Relaxed surfaces of ZnAl2Li2N10C5 (C222)

Miller indices refer to the conventional cell with roughly a = 45.5 Å, b = 4.8 Å, c = 4.8 Å. A slab's termination, or an adsorbate's site, needn't be the most stable one. Unless it was free, the lattice is the bulk crystal's, which may come from another functional.

A (110) slab (12 Al, 30 C, 12 Li, 60 N and 6 Zn atoms), relaxed in r2SCAN with the first 53 atoms held:
120
Lattice="4.7279 0 0 0 22.9638 0 0 0 28.9966" pbc="T T F"
N 3.461 9.809 11.446
C 3.436 11.003 11.697
Zn 0 22.485 11.697
N 3.461 12.196 11.949
N 1.312 14.314 12.12
Li 2.364 4.092 12.167
C 1.185 15.518 12.271
N 1.057 16.726 12.373
Li 0 8.62 12.632
N 3.647 18.834 12.611
C 3.603 20.052 12.687
N 3.532 21.271 12.738
N 1.196 0.498 12.962
Al 2.364 13.146 13.097
C 1.125 1.702 13.161
N 1.081 2.909 13.334
N 3.67 5.021 13.529
Al 0 17.671 13.561
C 3.543 6.225 13.675
N 3.415 7.434 13.772
N 1.267 9.543 14.035
C 1.292 10.763 14.031
N 1.267 11.982 14.028
Zn 2.364 22.245 14.031
N 3.415 14.091 14.29
C 3.543 15.301 14.387
Al 0 3.855 14.501
N 3.67 16.505 14.533
N 1.081 18.617 14.728
C 1.125 19.824 14.901
Al 2.364 8.38 14.966
N 1.196 21.028 15.1
N 3.532 0.255 15.325
C 3.603 1.474 15.375
Li 0 12.906 15.43
N 3.647 2.692 15.451
N 1.057 4.799 15.689
C 1.185 6.008 15.791
N 1.312 7.212 15.942
Li 2.364 17.434 15.895
N 3.461 9.33 16.114
C 3.436 10.523 16.365
Zn 0 22.005 16.365
N 3.461 11.717 16.616
Li 2.364 3.613 16.834
N 1.312 13.835 16.788
C 1.185 15.038 16.939
N 1.057 16.247 17.041
Li 0 8.14 17.299
N 3.647 18.355 17.278
C 3.603 19.572 17.355
N 3.532 20.791 17.405
N 1.196 0.018 17.63
N 1.673 14.961 7.3
C 1.318 16.122 7.473
N 0.964 17.267 7.612
Zn 4.716 0.033 7.713
N 3.307 21.846 7.813
C 3.576 20.623 7.929
N 3.752 19.458 8.025
N 1.441 1.073 8.057
C 1.2 2.255 8.442
Al 2.167 13.945 8.649
N 1.044 3.368 8.794
Al 0.047 18.183 8.842
N 3.821 5.591 8.876
C 3.497 6.76 8.976
N 3.166 7.925 9.027
N 1.188 12.606 9.218
C 1.284 11.377 9.385
Zn 2.361 22.792 9.38
N 1.296 10.205 9.56
N 3.479 14.63 9.712
C 3.604 15.853 9.765
Al 0.03 4.472 9.877
N 3.712 17.055 9.873
N 1.132 19.121 10.054
C 1.136 20.33 10.168
Al 2.32 8.869 10.284
N 1.133 21.554 10.302
N 3.647 0.763 10.528
C 3.67 1.996 10.66
N 3.693 3.194 10.804
Li 4.702 13.338 10.814
N 1.113 5.3 11.126
C 1.201 6.519 11.204
Li 2.37 17.934 11.245
N 1.281 7.725 11.335
Al 2.343 12.642 17.741
C 1.142 1.212 17.858
N 1.136 2.423 18.07
N 3.673 4.555 18.209
Al 4.718 17.183 18.223
C 3.555 5.759 18.372
N 3.44 6.968 18.49
C 1.281 10.268 18.728
N 1.259 11.485 18.667
N 1.248 9.049 18.775
Zn 2.364 21.75 18.769
N 3.359 13.571 18.981
C 3.493 14.778 19.048
Al 0.005 3.385 19.174
N 3.631 15.983 19.158
N 0.854 17.999 19.604
C 1.118 19.236 19.613
Al 2.416 7.928 19.696
N 1.38 20.388 19.692
Li 4.638 12.305 19.974
N 3.341 22.896 19.955
C 3.61 1.076 20.107
Li 2.547 17.266 20.159
N 3.875 2.287 20.349
N 1.079 4.358 20.354
C 1.198 5.56 20.492
N 1.324 6.758 20.661
Li 2.138 2.843 20.975
N 3.259 8.806 21.031
C 3.585 10.031 21.123
N 3.95 11.151 21.276
Li 0.299 8.187 21.533

A (310) slab (12 Al, 30 C, 12 Li, 60 N and 6 Zn atoms), relaxed in r2SCAN with the first 47 atoms held:
120
Lattice="4.7279 0 0 0 23.9033 0 0 0 27.772" pbc="T T F"
Li 0 7.36 11.336
N 3.461 11.001 11.364
N 3.67 3.655 11.514
N 1.196 20.429 11.696
Li 2.364 16.749 11.774
C 3.543 4.808 11.892
N 1.312 13.045 11.947
Al 0 2.322 12.239
N 3.415 5.975 12.223
C 1.185 14.196 12.33
N 3.532 22.534 12.344
C 3.603 23.72 12.631
Al 2.364 11.708 12.676
N 1.057 15.361 12.666
N 3.647 0.995 12.944
N 1.267 7.992 12.892
C 1.292 9.189 13.127
Zn 0 21.14 13.127
N 3.647 17.382 13.31
N 1.267 10.385 13.362
N 1.057 3.016 13.589
Al 2.364 6.669 13.578
C 3.603 18.561 13.623
C 1.185 4.182 13.924
N 3.532 19.747 13.91
N 3.415 12.403 14.031
Al 0 16.055 14.015
N 1.312 5.333 14.307
C 3.543 13.569 14.362
Li 2.364 1.629 14.48
N 1.196 21.852 14.559
N 3.67 14.722 14.74
N 3.461 7.377 14.89
Li 0 11.017 14.918
C 1.125 22.994 14.989
N 1.081 16.755 15.344
N 1.081 0.241 15.394
C 3.436 8.498 15.369
Zn 2.364 20.45 15.369
C 1.125 17.906 15.75
Li 0 5.978 15.82
N 3.461 9.619 15.848
N 3.67 2.274 15.998
N 1.196 19.048 16.18
Li 2.364 15.367 16.258
C 3.543 3.426 16.376
N 1.312 11.663 16.431
N 4.04 5.33 6.908
C 3.647 6.425 7.305
N 1.664 14.64 7.304
N 3.896 0.223 7.701
N 3.252 7.504 7.662
C 1.313 15.745 7.719
C 3.798 1.38 7.981
Al 4.569 4.053 7.984
N 0.962 16.83 8.099
N 3.631 2.584 8.251
Al 2.172 13.414 8.448
N 1.323 9.556 8.662
C 1.308 10.746 8.704
N 1.206 11.976 8.764
Zn 4.48 22.759 8.833
N 3.76 18.912 8.95
Al 2.382 8.152 9.091
C 3.623 20.08 9.142
N 1.163 4.449 9.171
N 3.411 21.287 9.332
C 1.268 5.637 9.491
Al 0.059 17.524 9.484
N 3.484 13.836 9.633
N 1.352 6.785 9.854
C 3.619 15.029 9.925
Li 2.376 2.987 9.958
N 1.207 23.26 10.073
N 3.734 16.18 10.266
C 1.137 0.503 10.495
N 3.507 8.734 10.465
Li 4.693 12.385 10.469
N 1.08 1.655 10.889
C 3.466 9.862 10.917
N 1.147 18.126 10.882
Zn 2.331 21.821 10.905
C 1.164 19.277 11.277
Al 4.711 0.923 16.706
N 3.419 4.592 16.718
C 1.21 12.805 16.844
N 3.51 21.143 16.844
Al 2.334 10.296 17.132
C 3.583 22.332 17.118
N 1.11 13.961 17.218
N 1.254 6.568 17.434
N 3.628 23.519 17.392
C 1.282 7.771 17.627
Zn 4.723 19.791 17.65
N 1.251 8.979 17.801
N 3.648 15.89 17.883
N 1.01 1.598 18.085
Al 2.393 5.259 18.115
C 3.635 17.092 18.12
N 3.565 18.288 18.338
C 1.152 2.758 18.42
N 3.354 10.957 18.53
Al 0.044 14.609 18.58
Li 2.273 0.138 18.834
N 1.307 3.906 18.798
C 3.535 12.103 18.887
Li 4.625 9.487 19.244
N 1.036 20.29 19.216
N 3.73 13.236 19.296
C 1.28 21.51 19.493
N 3.264 5.824 19.593
Zn 2.156 18.856 19.627
N 1.47 22.646 19.757
C 3.565 7.019 19.909
Li 0.234 5.011 20.017
N 0.933 15.171 20.073
N 3.892 8.105 20.256
C 1.327 16.323 20.375
Li 2.588 14.25 20.506
N 1.754 17.375 20.749

A (111) slab (16 Al, 40 C, 16 Li, 80 N and 8 Zn atoms), relaxed in r2SCAN with the first 58 atoms held:
160
Lattice="6.6609 0 0 1.6525 22.9043 0 0 0 27.0883" pbc="T T F"
N 0.069 0.251 11.17
N 3.44 0.251 11.169
C 0.172 1.466 11.255
C 3.337 1.465 11.261
N 0.237 2.681 11.341
N 3.271 2.68 11.353
Al 1.754 3.738 11.424
Li 5.085 3.736 11.424
N 6.78 9.346 11.681
C 6.672 10.55 11.843
N 3.39 9.324 11.982
C 3.498 10.539 11.997
N 3.57 11.756 11.977
N 6.599 11.751 12.039
Li 1.754 12.813 12.085
Al 5.085 12.813 12.085
N 3.424 18.418 12.345
C 3.422 19.629 12.499
N 6.745 18.397 12.641
N 6.75 20.839 12.65
C 6.748 19.617 12.664
N 3.42 20.836 12.69
Zn 1.754 21.936 12.75
Zn 5.085 21.936 12.75
N 1.74 4.686 13.012
C 1.846 5.891 13.174
N 5.124 4.665 13.311
C 5.018 5.879 13.325
N 4.947 7.097 13.305
N 1.918 7.092 13.371
Al 3.432 8.154 13.415
Li 6.763 8.154 13.415
N 5.063 13.763 13.673
C 5.173 14.967 13.832
N 1.801 13.741 13.973
C 1.692 14.955 13.991
N 1.617 16.173 13.974
N 5.248 16.169 14.025
Li 3.432 17.232 14.077
Al 6.763 17.229 14.077
N 0.135 0.009 14.491
N 3.425 0.009 14.491
C 3.528 1.224 14.577
C 6.693 1.223 14.582
N 3.593 2.439 14.662
N 6.627 2.438 14.674
Li 1.78 3.494 14.745
Al 5.11 3.496 14.745
N 3.475 9.104 15.003
C 3.367 10.308 15.164
N 6.746 9.082 15.304
C 6.853 10.296 15.319
N 6.926 11.514 15.299
N 3.294 11.509 15.36
Al 1.78 12.571 15.407
Li 5.11 12.571 15.407
N 6.78 18.176 15.667
C 6.778 19.387 15.821
N 4.591 14.706 6.873
C 4.322 15.843 7.061
N 4.092 17.074 7.343
N 1.342 14.602 7.437
Li 4.908 12.959 7.56
C 7.537 15.682 7.647
Li 2.308 17.764 7.717
N 3.375 3.221 7.798
N 6.525 3.228 7.815
C 3.289 1.959 7.889
C 6.595 1.963 7.903
N 7.15 16.839 7.874
N 3.173 0.785 7.98
N 6.686 0.788 7.99
Li 1.626 4.03 8.208
Al 4.944 3.872 8.31
N 3.128 12.271 8.274
N 6.717 12.132 8.373
Al 5.511 17.392 8.434
Al 1.576 13.182 8.543
C 6.752 10.916 8.554
N 6.775 9.719 8.697
C 3.322 11.093 8.665
N 3.556 9.979 9.011
N 6.619 21.258 9.219
C 6.337 20.071 9.258
N 3.287 21.163 9.277
Zn 1.625 22.296 9.285
Zn 4.916 22.31 9.285
N 5.987 18.914 9.355
C 3.098 19.966 9.397
N 2.844 18.772 9.479
N 4.96 5.021 9.681
C 5.149 6.225 9.828
N 1.601 7.377 9.949
N 1.726 4.945 10.043
C 1.647 6.166 10.018
N 5.286 7.407 10.016
Li 3.433 8.457 10.043
Al 6.786 8.515 10.007
N 4.908 16.562 10.181
N 1.634 13.947 10.318
C 1.799 15.126 10.546
C 4.982 15.348 10.529
Al 3.31 17.501 10.717
N 1.923 16.319 10.825
Li 6.888 17.584 10.76
N 5.06 14.223 10.887
N 3.426 18.145 15.975
C 3.438 19.362 16.026
Zn 1.782 21.695 16.027
Zn 5.111 21.698 16.031
N 3.447 20.588 16.056
N 6.776 20.592 16.064
N 5.104 4.45 16.33
Li 3.477 7.657 16.355
C 5.211 5.636 16.536
N 1.815 4.407 16.672
C 1.717 5.615 16.707
N 1.66 6.843 16.711
Al 6.793 7.888 16.706
N 5.276 6.844 16.765
N 1.749 13.493 17.015
C 1.861 14.704 17.183
N 5.118 13.487 17.426
C 5.001 14.712 17.406
N 1.939 15.895 17.387
N 4.921 15.913 17.352
Al 3.419 17.012 17.438
Li 6.773 17.011 17.467
N 1.777 22.691 17.807
N 5.116 22.704 17.809
C 0.241 0.995 17.959
C 3.385 1.01 17.971
N 0.318 2.201 18.102
N 3.337 2.218 18.126
Al 1.819 3.275 18.156
Li 5.169 3.293 18.184
N 6.835 8.859 18.318
C 6.725 10.044 18.534
Li 1.769 12.24 18.523
Al 5.131 12.266 18.733
N 6.65 11.248 18.783
N 3.432 18.011 18.958
N 3.555 11.441 19.139
N 6.76 18.084 19.053
Zn 1.746 21.263 19.108
Zn 5.135 21.269 19.105
C 3.439 19.179 19.207
C 6.765 19.225 19.347
N 5.262 4.671 19.513
N 3.442 20.403 19.468
N 1.799 4.36 19.625
N 6.77 20.484 19.642
C 3.36 10.396 19.764
C 5.067 5.747 19.945
C 1.812 5.486 19.998
Li 6.717 7.602 19.976
N 1.791 6.676 20.394
N 4.92 6.95 20.385
Al 3.303 7.624 20.441
N 3.106 9.399 20.387
